Relaxed surfaces of GaZrSe (P4/nmm)

Miller indices refer to the conventional cell with roughly a = 3.8 Å, c = 8.2 Å. A slab's termination, or an adsorbate's site, needn't be the most stable one. Unless it was free, the lattice is the bulk crystal's, which may come from another functional.

A (001) slab (2 Ga, 2 Se and 2 Zr atoms), relaxed in RPBE:
6
Lattice="3.7298 0 0 0 3.7298 0 0 0 21.5571" pbc="T T F"
Se 2.797 2.797 7.417
Zr 0.932 0.932 8.427
Ga 2.797 0.932 10.779
Ga 0.932 2.797 10.779
Zr 2.797 2.797 13.131
Se 0.932 0.932 14.141

A (001) slab with O added as an adsorbate (8 Ga, 1 O, 8 Se and 8 Zr atoms), relaxed in RPBE with the first 16 atoms held:
25
Lattice="7.4596 0 0 0 7.4596 0 0 0 21.5571" pbc="T T F"
Se 2.797 2.797 6.167
Se 6.527 2.797 6.167
Se 2.797 6.527 6.167
Se 6.527 6.527 6.167
Zr 0.932 0.932 7.177
Zr 4.662 0.932 7.177
Zr 0.932 4.662 7.177
Zr 4.662 4.662 7.177
Ga 2.797 0.932 9.529
Ga 6.527 0.932 9.529
Ga 0.932 2.797 9.529
Ga 4.662 2.797 9.529
Ga 2.797 4.662 9.529
Ga 6.527 4.662 9.529
Ga 0.932 6.527 9.529
Ga 4.662 6.527 9.529
Zr 2.741 2.797 11.897
Zr 6.584 2.797 11.897
Zr 2.867 6.527 11.881
Zr 6.457 6.527 11.881
O 0.932 2.797 12.779
Se 4.662 0.969 12.896
Se 4.662 4.625 12.896
Se 0.932 0.272 13.454
Se 0.932 5.322 13.454

A (001) slab with O added as an adsorbate (8 Ga, 1 O, 8 Se and 8 Zr atoms), relaxed in RPBE with the first 16 atoms held:
25
Lattice="7.4596 0 0 0 7.4596 0 0 0 21.5571" pbc="T T F"
Se 2.797 2.797 6.167
Se 6.527 2.797 6.167
Se 2.797 6.527 6.167
Se 6.527 6.527 6.167
Zr 0.932 0.932 7.177
Zr 4.662 0.932 7.177
Zr 0.932 4.662 7.177
Zr 4.662 4.662 7.177
Ga 2.797 0.932 9.529
Ga 6.527 0.932 9.529
Ga 0.932 2.797 9.529
Ga 4.662 2.797 9.529
Ga 2.797 4.662 9.529
Ga 6.527 4.662 9.529
Ga 0.932 6.527 9.529
Ga 4.662 6.527 9.529
Zr 6.527 6.526 11.844
Zr 6.527 2.797 11.89
Zr 2.797 6.526 11.89
Se 0.856 0.855 12.906
Se 4.739 0.855 12.906
Se 0.855 4.739 12.907
Se 4.74 4.739 12.907
Zr 2.797 2.797 13.325
O 2.797 2.797 15.066

A (001) slab (8 Ga, 8 Se and 8 Zr atoms), relaxed in RPBE with the first 16 atoms held:
24
Lattice="7.4596 0 0 0 7.4596 0 0 0 21.5571" pbc="T T F"
Se 2.797 2.797 6.167
Se 6.527 2.797 6.167
Se 2.797 6.527 6.167
Se 6.527 6.527 6.167
Zr 0.932 0.932 7.177
Zr 4.662 0.932 7.177
Zr 0.932 4.662 7.177
Zr 4.662 4.662 7.177
Ga 2.797 0.932 9.529
Ga 6.527 0.932 9.529
Ga 0.932 2.797 9.529
Ga 4.662 2.797 9.529
Ga 2.797 4.662 9.529
Ga 6.527 4.662 9.529
Ga 0.932 6.527 9.529
Ga 4.662 6.527 9.529
Zr 2.798 2.797 11.881
Zr 6.527 2.797 11.881
Zr 2.797 6.527 11.881
Zr 6.527 6.527 11.881
Se 0.932 0.932 12.894
Se 4.662 0.932 12.896
Se 0.932 4.663 12.894
Se 4.662 4.662 12.896
